Relaxed structures from a DFT study of the reaction RuO4 → RuO3* + O* (dissociative adsorption) on bare W(110)

They can include metastable forms and reference structures, such as a clean host or a free molecule. Learned potentials proposed many of the starting structures, and made any amorphous part.

A slab (O4RuW64), relaxed in r2SCAN+rVV10 with the first 32 atoms held:
69
Lattice="10.9511 0 0 -3.6504 10.3248 0 0 0 25" pbc="T T F"
W 0.913 1.291 6
W 3.65 1.291 6
W 6.388 1.291 6
W 9.126 1.291 6
W 0 3.872 6
W 2.738 3.872 6
W 5.475 3.872 6
W 8.213 3.872 6
W -0.913 6.453 6
W 1.825 6.453 6
W 4.563 6.453 6
W 7.301 6.453 6
W -1.825 9.034 6
W 0.913 9.034 6
W 3.65 9.034 6
W 6.388 9.034 6
W 0 0 8.235
W 2.738 0 8.235
W 5.476 0 8.235
W 8.213 0 8.235
W -0.913 2.581 8.235
W 1.825 2.581 8.235
W 4.563 2.581 8.235
W 7.301 2.581 8.235
W -1.825 5.162 8.235
W 0.913 5.162 8.235
W 3.65 5.162 8.235
W 6.388 5.162 8.235
W -2.738 7.744 8.235
W 0 7.744 8.235
W 2.738 7.744 8.235
W 5.475 7.744 8.235
W 0.926 1.289 10.492
W 3.639 1.298 10.499
W 6.418 1.332 10.458
W 9.133 1.3 10.488
W 0.01 3.865 10.477
W 2.743 3.86 10.492
W 5.494 3.879 10.483
W 8.237 3.87 10.48
W -0.904 6.431 10.48
W 1.819 6.444 10.488
W 4.551 6.449 10.469
W 7.304 6.451 10.484
W -1.826 9.014 10.483
W 0.884 8.992 10.458
W 3.672 9.019 10.456
W 6.388 9.047 10.469
W 1.905 10.269 12.443
W -0.9 2.559 12.642
W -1.793 5.139 12.627
W 0.938 5.158 12.642
W 3.676 5.195 12.624
W 6.406 5.182 12.615
W 5.517 7.714 12.625
W 8.201 7.721 12.615
W 7.278 10.29 12.624
W 1.808 2.594 12.695
W 2.778 7.742 12.698
W 4.578 10.288 12.698
W 7.285 2.592 12.766
W 4.594 2.657 12.751
W -0.015 7.755 12.766
W -0.973 10.271 12.751
O 3.053 9.457 13.94
O 3.051 1.712 14.054
O 5.919 2.299 14.257
O -0.193 9.14 14.257
Ru 4.714 0.539 14.491

A slab (O4RuW64), relaxed in r2SCAN+rVV10 with the first 32 atoms held:
69
Lattice="10.9511 0 0 -3.6504 10.3248 0 0 0 25" pbc="T T F"
W 0.913 1.291 6
W 3.65 1.291 6
W 6.388 1.291 6
W 9.126 1.291 6
W 0 3.872 6
W 2.738 3.872 6
W 5.476 3.872 6
W 8.213 3.872 6
W -0.913 6.453 6
W 1.825 6.453 6
W 4.563 6.453 6
W 7.301 6.453 6
W -1.825 9.034 6
W 0.913 9.034 6
W 3.65 9.034 6
W 6.388 9.034 6
W 0 0 8.235
W 2.738 0 8.235
W 5.476 0 8.235
W 8.213 0 8.235
W -0.913 2.581 8.235
W 1.825 2.581 8.235
W 4.563 2.581 8.235
W 7.301 2.581 8.235
W -1.825 5.162 8.235
W 0.913 5.162 8.235
W 3.65 5.162 8.235
W 6.388 5.162 8.235
W -2.738 7.744 8.235
W 0 7.744 8.235
W 2.738 7.744 8.235
W 5.476 7.744 8.235
W 3.629 1.26 10.448
W 7.323 6.484 10.448
W 0.898 1.296 10.473
W 6.384 1.286 10.491
W 9.112 1.3 10.49
W 0 3.872 10.492
W 2.734 3.866 10.491
W 5.476 3.872 10.498
W 8.217 3.877 10.491
W -0.898 6.447 10.473
W 1.839 6.444 10.49
W 4.567 6.458 10.491
W -1.825 9.034 10.479
W 0.923 9.022 10.473
W 3.651 9.034 10.492
W 6.378 9.046 10.473
W -0.862 2.541 12.622
W 4.481 2.463 12.596
W 0.864 5.204 12.622
W 6.472 5.281 12.597
W -2.725 7.762 12.605
W 2.681 7.778 12.623
W -0.925 10.306 12.605
W 4.619 10.293 12.622
W 5.489 0.017 12.719
W 1.837 2.601 12.718
W 9.115 5.144 12.719
W -0.006 7.748 12.653
W 5.462 7.728 12.718
W -3.644 10.32 12.651
W 7.276 2.601 12.772
W 3.676 5.144 12.773
O 5.84 1.731 14.057
O 3.336 3.5 14.057
O 7.616 4.244 14.058
O 5.113 6.011 14.058
Ru 5.475 3.872 14.372

A slab (O4RuW64), relaxed in r2SCAN+rVV10 with the first 32 atoms held:
69
Lattice="10.9511 0 0 -3.6504 10.3248 0 0 0 25" pbc="T T F"
W 0.913 1.291 6
W 3.65 1.291 6
W 6.388 1.291 6
W 9.126 1.291 6
W 0 3.872 6
W 2.738 3.872 6
W 5.475 3.872 6
W 8.213 3.872 6
W -0.913 6.453 6
W 1.825 6.453 6
W 4.563 6.453 6
W 7.301 6.453 6
W -1.825 9.034 6
W 0.913 9.034 6
W 3.65 9.034 6
W 6.388 9.034 6
W 0 0 8.235
W 2.738 0 8.235
W 5.476 0 8.235
W 8.213 0 8.235
W -0.913 2.581 8.235
W 1.825 2.581 8.235
W 4.563 2.581 8.235
W 7.301 2.581 8.235
W -1.825 5.162 8.235
W 0.913 5.162 8.235
W 3.65 5.162 8.235
W 6.388 5.162 8.235
W -2.738 7.744 8.235
W 0 7.744 8.235
W 2.738 7.744 8.235
W 5.475 7.744 8.235
W 9.102 1.279 10.438
W 4.59 6.486 10.447
W 0.884 1.271 10.456
W 3.63 1.302 10.511
W 6.365 1.303 10.492
W -0.009 3.864 10.483
W 2.731 3.866 10.514
W 5.474 3.881 10.479
W 8.212 3.869 10.489
W -0.899 6.447 10.489
W 1.834 6.45 10.508
W 7.312 6.463 10.459
W -1.813 9.034 10.478
W 0.91 9.039 10.496
W 3.634 9.046 10.471
W 6.386 9.037 10.475
W 8.194 -0.001 12.632
W 1.703 2.503 12.648
W 7.334 2.531 12.637
W -1.835 5.245 12.603
W 3.734 5.293 12.622
W 5.488 7.738 12.607
W -0.074 7.796 12.629
W 8.206 7.754 12.641
W 1.864 10.272 12.622
W 7.266 10.315 12.597
W 2.738 0.032 12.719
W 9.99 2.577 12.687
W 6.382 5.163 12.699
W 2.715 7.751 12.726
W 4.54 2.638 12.819
W 0.943 5.119 12.803
O 6.071 3.507 13.88
O 0.272 3.45 13.975
O 2.379 6.061 14.044
O 3.095 1.822 14.062
Ru 2.809 3.965 14.375

A slab (O4RuW64), relaxed in r2SCAN+rVV10 with the first 32 atoms held:
69
Lattice="10.9511 0 0 -3.6504 10.3248 0 0 0 25" pbc="T T F"
W 0.913 1.291 6
W 3.65 1.291 6
W 6.388 1.291 6
W 9.126 1.291 6
W 0 3.872 6
W 2.738 3.872 6
W 5.476 3.872 6
W 8.213 3.872 6
W -0.913 6.453 6
W 1.825 6.453 6
W 4.563 6.453 6
W 7.301 6.453 6
W -1.825 9.034 6
W 0.913 9.034 6
W 3.65 9.034 6
W 6.388 9.034 6
W 0 0 8.235
W 2.738 0 8.235
W 5.476 0 8.235
W 8.213 0 8.235
W -0.913 2.581 8.235
W 1.825 2.581 8.235
W 4.563 2.581 8.235
W 7.301 2.581 8.235
W -1.825 5.162 8.235
W 0.913 5.162 8.235
W 3.65 5.162 8.235
W 6.388 5.162 8.235
W -2.738 7.744 8.235
W 0 7.744 8.235
W 2.738 7.744 8.235
W 5.476 7.744 8.235
W 5.498 3.908 10.446
W -0.916 6.427 10.438
W 0.93 1.275 10.511
W 3.647 1.282 10.514
W 6.382 1.299 10.507
W 9.131 1.29 10.495
W 0.019 3.854 10.491
W 2.747 3.873 10.478
W 8.229 3.86 10.471
W 1.822 6.451 10.49
W 4.568 6.467 10.459
W 7.304 6.452 10.475
W -1.834 9.001 10.456
W 0.908 9.023 10.482
W 3.64 9.045 10.49
W 6.384 9.045 10.478
W 9.974 2.601 12.621
W 4.657 2.704 12.624
W 9.131 5.143 12.632
W 0.853 5.176 12.636
W 6.378 5.171 12.606
W 5.487 7.74 12.641
W 8.217 7.708 12.596
W 2.818 7.763 12.604
W -0.943 10.184 12.648
W 4.638 10.273 12.629
W 0.03 0.011 12.719
W 7.313 2.561 12.728
W 3.652 5.158 12.698
W 0.01 7.696 12.687
W 5.426 0.015 12.8
W 1.886 2.58 12.818
O 2.194 4.31 13.88
O 5.832 1.681 14.046
O 0.446 9.144 13.972
O 1.598 0.946 14.062
Ru 3.713 1.387 14.377
